Relaxed structures: Po3Bi2

A second layer was laid on a sheet of Po3Bi2, in different stackings. The atoms and the in-plane lattice relaxed, and the threefold axis kept the layers from sliding.

A sheet of Po3Bi2, relaxed in HSE06+D3 (VASP):
5
Lattice="4.4514 0 0 -2.2257 3.8551 0 0 0 20.7579" pbc="T T F"
Po 0 2.57 6.513
Bi 2.226 1.285 8.289
Po 0 0 10.379
Bi 0 2.57 12.469
Po 2.226 1.285 14.245

A sheet of Po3Bi2, relaxed in rev-vdW-DF2 (VASP):
5
Lattice="4.4742 0 0 -2.2371 3.8748 0 0 0 20.7579" pbc="T T F"
Po 0 2.583 6.468
Bi 2.237 1.292 8.275
Po 0 0 10.379
Bi 0 2.583 12.483
Po 2.237 1.292 14.29

A sheet of Po3Bi2, relaxed in r2SCAN+D3(BJ) (VASP):
5
Lattice="4.4594 0 0 -2.2297 3.862 0 0 0 20.7579" pbc="T T F"
Po 0 2.575 6.488
Bi 2.23 1.287 8.281
Po 0 0 10.379
Bi 0 2.575 12.477
Po 2.23 1.287 14.27

A sheet of Po3Bi2, relaxed in LDA (SIESTA):
5
Lattice="4.4186 0 0 -2.2093 3.8266 0 0 0 20.7579" pbc="T T F"
Po 0 2.551 6.511
Bi 2.209 1.276 8.311
Po 0 0 10.379
Bi 0 2.551 12.447
Po 2.209 1.276 14.247

A sheet of Po3Bi2, two layers, parallel, Po over Po, relaxed in HSE06+D3 (VASP):
10
Lattice="4.4431 0 0 -2.2215 3.8478 0 0 0 32.3489" pbc="T T F"
Po 2.222 1.283 6.535
Bi 0 0 8.314
Po 0 2.565 10.41
Bi 2.222 1.283 12.497
Po 0 0 14.29
Po 0 0 18.059
Bi 0 2.565 19.851
Po 2.222 1.283 21.939
Bi 0 0 24.035
Po 0 2.565 25.814

A sheet of Po3Bi2, two layers, parallel, Po over Po, relaxed in rev-vdW-DF2 (VASP):
10
Lattice="4.477 0 0 -2.2385 3.8772 0 0 0 32.3489" pbc="T T F"
Po 2.239 1.292 6.497
Bi 0 0 8.298
Po 0 2.585 10.413
Bi 2.239 1.292 12.505
Po 0 0 14.332
Po 0 0 18.017
Bi 0 2.585 19.844
Po 2.239 1.292 21.935
Bi 0 0 24.051
Po 0 2.585 25.852

A sheet of Po3Bi2, two layers, parallel, Po over Po, relaxed in r2SCAN+D3(BJ) (VASP):
10
Lattice="4.4551 0 0 -2.2275 3.8582 0 0 0 32.3489" pbc="T T F"
Po 2.228 1.286 6.479
Bi 0 0 8.273
Po 0 2.572 10.377
Bi 2.228 1.286 12.472
Po 0 0 14.281
Po 0 0 18.068
Bi 0 2.572 19.877
Po 2.228 1.286 21.972
Bi 0 0 24.076
Po 0 2.572 25.869

A sheet of Po3Bi2, two layers, parallel, Po over Po, relaxed in LDA (SIESTA):
10
Lattice="4.4251 0 0 -2.2125 3.8322 0 0 0 32.3489" pbc="T T F"
Po 2.213 1.277 6.65
Bi 0 0 8.444
Po 0 2.555 10.514
Bi 2.213 1.277 12.574
Po 0 0 14.391
Po 0 0 17.957
Bi 0 2.555 19.775
Po 2.213 1.277 21.835
Bi 0 0 23.905
Po 0 2.555 25.699

A sheet of Po3Bi2, two layers, parallel, Po over a deeper Po, relaxed in HSE06+D3 (VASP):
10
Lattice="4.4632 0 0 -2.2316 3.8652 0 0 0 31.6489" pbc="T T F"
Po 2.232 1.288 6.741
Bi 0 0 8.508
Po 0 2.577 10.596
Bi 2.232 1.288 12.671
Po 0 0 14.459
Po 0 2.577 17.19
Bi 2.232 1.288 18.978
Po 0 0 21.053
Bi 0 2.577 23.141
Po 2.232 1.288 24.908

A sheet of Po3Bi2, two layers, parallel, Po over a deeper Po, relaxed in rev-vdW-DF2 (VASP):
10
Lattice="4.5019 0 0 -2.2509 3.8988 0 0 0 31.6489" pbc="T T F"
Po 2.251 1.3 6.719
Bi 0 0 8.504
Po 0 2.599 10.601
Bi 2.251 1.3 12.683
Po 0 0 14.503
Po 0 2.599 17.145
Bi 2.251 1.3 18.966
Po 0 0 21.048
Bi 0 2.599 23.145
Po 2.251 1.3 24.93

A sheet of Po3Bi2, two layers, parallel, Po over a deeper Po, relaxed in r2SCAN+D3(BJ) (VASP):
10
Lattice="4.4755 0 0 -2.2377 3.8759 0 0 0 31.6489" pbc="T T F"
Po 2.238 1.292 6.664
Bi 0 0 8.446
Po 0 2.584 10.544
Bi 2.238 1.292 12.626
Po 0 0 14.428
Po 0 2.584 17.221
Bi 2.238 1.292 19.023
Po 0 0 21.105
Bi 0 2.584 23.203
Po 2.238 1.292 24.984

A sheet of Po3Bi2, two layers, parallel, Po over a deeper Po, relaxed in LDA (SIESTA):
10
Lattice="4.4491 0 0 -2.2245 3.853 0 0 0 31.6489" pbc="T T F"
Po 2.225 1.284 6.853
Bi 0 0 8.635
Po 0 2.569 10.699
Bi 2.225 1.284 12.747
Po 0 0 14.562
Po 0 2.569 17.086
Bi 2.225 1.284 18.902
Po 0 0 20.95
Bi 0 2.569 23.014
Po 2.225 1.284 24.796

A sheet of Po3Bi2, two layers, turned 180°, Po over Po, relaxed in HSE06+D3 (VASP):
10
Lattice="4.4453 0 0 -2.2227 3.8498 0 0 0 32.3489" pbc="T T F"
Po 2.223 1.283 6.529
Bi 0 0 8.307
Po 0 2.567 10.4
Bi 2.223 1.283 12.485
Po 0 0 14.276
Po 0 0 18.072
Bi 2.223 1.283 19.864
Po 0 2.567 21.948
Bi 0 0 24.042
Po 2.223 1.283 25.82

A sheet of Po3Bi2, two layers, turned 180°, Po over Po, relaxed in rev-vdW-DF2 (VASP):
10
Lattice="4.4791 0 0 -2.2396 3.8791 0 0 0 32.3489" pbc="T T F"
Po 2.24 1.293 6.494
Bi 0 0 8.294
Po 0 2.586 10.405
Bi 2.24 1.293 12.49
Po 0 0 14.314
Po 0 0 18.035
Bi 2.24 1.293 19.859
Po 0 2.586 21.944
Bi 0 0 24.055
Po 2.24 1.293 25.855

A sheet of Po3Bi2, two layers, turned 180°, Po over Po, relaxed in r2SCAN+D3(BJ) (VASP):
10
Lattice="4.457 0 0 -2.2285 3.8598 0 0 0 32.3489" pbc="T T F"
Po 2.228 1.287 6.474
Bi 0 0 8.266
Po 0 2.573 10.369
Bi 2.228 1.287 12.461
Po 0 0 14.268
Po 0 0 18.081
Bi 2.228 1.287 19.888
Po 0 2.573 21.98
Bi 0 0 24.083
Po 2.228 1.287 25.875

A sheet of Po3Bi2, two layers, turned 180°, Po over Po, relaxed in LDA (SIESTA):
10
Lattice="4.4273 0 0 -2.2136 3.8341 0 0 0 32.3489" pbc="T T F"
Po 2.214 1.278 6.642
Bi 0 0 8.433
Po 0 2.556 10.502
Bi 2.214 1.278 12.557
Po 0 0 14.374
Po 0 0 17.975
Bi 2.214 1.278 19.792
Po 0 2.556 21.847
Bi 0 0 23.915
Po 2.214 1.278 25.707

A sheet of Po3Bi2, two layers, turned 180°, Po over a deeper Po, relaxed in HSE06+D3 (VASP):
10
Lattice="4.4536 0 0 -2.2268 3.857 0 0 0 31.6489" pbc="T T F"
Po 2.227 1.286 6.643
Bi 0 0 8.416
Po 0 2.571 10.508
Bi 2.227 1.286 12.589
Po 0 0 14.377
Po 0 2.571 17.27
Bi 0 0 19.062
Po 2.227 1.286 21.142
Bi 0 2.571 23.233
Po 0 0 25.006

A sheet of Po3Bi2, two layers, turned 180°, Po over a deeper Po, relaxed in rev-vdW-DF2 (VASP):
10
Lattice="4.489 0 0 -2.2445 3.8876 0 0 0 31.6489" pbc="T T F"
Po 2.244 1.296 6.618
Bi 0 0 8.414
Po 0 2.592 10.513
Bi 2.244 1.296 12.609
Po 0 0 14.435
Po 0 2.592 17.216
Bi 0 0 19.046
Po 2.244 1.296 21.131
Bi 0 2.592 23.234
Po 0 0 25.028

A sheet of Po3Bi2, two layers, turned 180°, Po over a deeper Po, relaxed in r2SCAN+D3(BJ) (VASP):
10
Lattice="4.4674 0 0 -2.2337 3.8689 0 0 0 31.6489" pbc="T T F"
Po 2.234 1.29 6.589
Bi 0 0 8.378
Po 0 2.579 10.475
Bi 2.234 1.29 12.566
Po 0 0 14.369
Po 0 2.579 17.281
Bi 0 0 19.086
Po 2.234 1.29 21.171
Bi 0 2.579 23.273
Po 0 0 25.057

A sheet of Po3Bi2, two layers, turned 180°, Po over a deeper Po, relaxed in LDA (SIESTA):
10
Lattice="4.4357 0 0 -2.2178 3.8414 0 0 0 31.6489" pbc="T T F"
Po 2.218 1.28 6.748
Bi 0 0 8.542
Po 0 2.561 10.607
Bi 2.218 1.28 12.669
Po 0 0 14.489
Po 0 2.561 17.162
Bi 0 0 18.988
Po 2.218 1.28 21.036
Bi 0 2.561 23.108
Po 0 0 24.895
